Relaxed structures: P6/mmm NdGa2(10-11) on P63/mmc LiO(10-10)

2 cells of NdGa2(10-11) on 2 of LiO(10-10), with [2-1-1-3] along [1-210]; the film is strained by +2.9% and −4.6% in the plane and +1.1% along its normal. The learned potential PET-MAD placed the film on the substrate, for up to three pairs of terminations. DFT then relaxed up to 6 Å on each side of the interface, with the rest of the substrate held and the rest of the film rigid, and the same atoms of each slab alone.

The interface (20 Ga, 48 Li, 10 Nd and 48 O atoms), relaxed in r2SCAN+rVV10:
126
Lattice="-6.2009 0 0 -3.1005 -7.5624 0 0 0 44.8" pbc="T T F"
Li -4.641 -1.896 7.106
Li -1.54 -1.896 7.106
O -6.191 -2.667 7.827
O -3.091 -2.667 7.827
O -6.191 -1.122 7.82
O -3.09 -1.122 7.82
Li -7.753 -7.525 8.793
Li -4.652 -7.525 8.793
Li -7.757 -3.823 8.799
Li -4.657 -3.823 8.799
O -6.2 -6.437 9.542
O -3.1 -6.437 9.542
O -6.201 -4.912 9.54
O -3.101 -4.912 9.54
Li -6.198 -1.893 9.611
Li -3.098 -1.893 9.611
Li -7.75 -5.673 10.44
Li -4.65 -5.673 10.44
O -4.648 -2.655 10.483
O -1.548 -2.655 10.483
O -4.649 -1.129 10.48
O -1.548 -1.129 10.48
Li -6.2 -7.536 11.365
Li -3.1 -7.536 11.365
Li -6.204 -3.806 11.37
Li -3.103 -3.806 11.37
O -7.751 -6.441 12.253
O -4.651 -6.441 12.253
O -7.751 -4.902 12.253
O -4.651 -4.902 12.253
Li -4.651 -1.891 12.253
Li -1.55 -1.891 12.253
Li -6.201 -5.672 13.148
Li -3.1 -5.672 13.148
O -6.201 -2.66 13.148
O -3.1 -2.66 13.148
O -6.201 -1.121 13.148
O -3.101 -1.121 13.148
Li -4.651 -3.781 14.043
Li -1.55 -3.781 14.043
Li -4.651 0 14.043
Li -1.55 0 14.043
O -6.201 -6.441 14.938
O -3.1 -6.441 14.938
O -6.201 -4.902 14.938
O -3.1 -4.902 14.938
Li -6.201 -1.891 14.938
Li -3.1 -1.891 14.938
Li -7.751 -5.672 15.833
Li -4.651 -5.672 15.833
O -4.651 -2.66 15.833
O -1.55 -2.66 15.833
O -4.651 -1.121 15.833
O -1.55 -1.121 15.833
Li -6.201 -3.781 16.729
Li -3.101 -3.781 16.729
Li -3.1 0 16.729
Li 0 0 16.729
O -7.751 -6.441 17.623
O -4.651 -6.441 17.623
O -7.751 -4.902 17.623
O -4.651 -4.902 17.623
Li -4.651 -1.891 17.623
Li -1.55 -1.891 17.623
Li -6.198 -5.664 18.521
O -6.213 -2.656 18.486
O -3.108 -2.658 18.497
O -6.189 -1.125 18.48
O -3.123 -1.129 18.48
Li -3.092 -5.679 18.569
Li -1.588 -0.065 19.34
Li -4.654 -3.787 19.424
Li -1.57 -3.756 19.43
Li -7.726 -7.525 19.487
Li -6.2 -1.922 20.223
O -6.099 -4.913 20.299
Li -3.182 -1.876 20.257
O -6.139 -6.441 20.352
O -2.995 -6.427 20.425
O -3.051 -4.903 20.437
O -1.573 -1.165 20.977
Li -4.604 -5.78 21.215
O -1.633 -2.657 21.154
O -4.735 -2.62 21.183
Li -7.575 -5.516 21.308
O -4.654 -1.101 21.267
Li -0.16 -0.33 21.911
Li -6.368 -3.485 22.12
Li -3.207 -3.474 22.078
Li -2.806 -0.28 22.158
O -7.3 -4.844 23.062
O -4.421 -7.018 23.168
Li -2.944 -5.795 23.279
Li -5.472 -5.439 23.63
O -3.917 -4.133 23.719
O -8.463 -6.421 24.924
Ga -5.096 -3.088 24.876
Nd -1.949 -4.141 25.085
Nd -0.746 -0.369 25.2
Ga -6.822 -6.979 25.567
Ga -3.633 -1.656 26.226
Ga -5.444 -5.158 26.416
Ga -1.968 -2.101 27.947
Ga -3.706 -5.847 28.031
Nd -5.096 -3.116 28.502
Nd -6.649 -7.027 28.649
Ga -2.03 -4.305 28.884
Ga -0.551 -0.461 29.011
Ga -6.682 -4.794 30.771
Ga -5.131 -1.013 30.771
Nd -3.658 -5.861 31.314
Nd -2.108 -2.079 31.314
Ga -6.818 -6.926 31.846
Ga -5.268 -3.145 31.846
Ga -5.218 -7.491 33.66
Ga -3.668 -3.71 33.66
Nd -6.858 -4.739 34.133
Nd -5.308 -0.958 34.133
Ga -3.874 -5.816 34.834
Ga -2.324 -2.035 34.834
Ga -8.301 -6.377 36.542
Ga -6.751 -2.596 36.542
Nd -5.274 -7.508 37.124
Nd -3.724 -3.727 37.124
Ga -6.602 -4.836 37.431
Ga -5.052 -1.055 37.431

The strained slab of P6/mmm NdGa2(10-11) alone (20 Ga and 10 Nd atoms), relaxed in r2SCAN+rVV10:
30
Lattice="-6.2009 0 0 -3.1005 -7.5624 0 0 0 25.6" pbc="T T F"
Ga -6.881 -6.996 6.826
Ga -5.331 -3.214 6.826
Nd -1.979 -4.346 7.181
Nd -0.429 -0.565 7.181
Ga -5.124 -5.475 7.627
Ga -3.573 -1.694 7.627
Ga -3.486 -5.999 9.443
Ga -1.936 -2.218 9.443
Nd -6.615 -7.085 10.008
Nd -5.064 -3.304 10.008
Ga -2.043 -4.367 10.5
Ga -0.493 -0.586 10.5
Ga -6.63 -4.907 12.253
Ga -5.08 -1.126 12.253
Nd -3.607 -5.973 12.796
Nd -2.057 -2.192 12.796
Ga -6.767 -7.039 13.329
Ga -5.217 -3.258 13.329
Ga -3.617 -3.822 15.142
Ga -2.067 -0.041 15.142
Nd -6.807 -4.852 15.615
Nd -5.256 -1.07 15.615
Ga -3.823 -5.929 16.316
Ga -2.273 -2.147 16.316
Ga -8.25 -6.49 18.024
Ga -6.699 -2.709 18.024
Nd -3.673 -3.839 18.607
Nd -2.123 -0.058 18.607
Ga -6.551 -4.949 18.913
Ga -5.001 -1.167 18.913
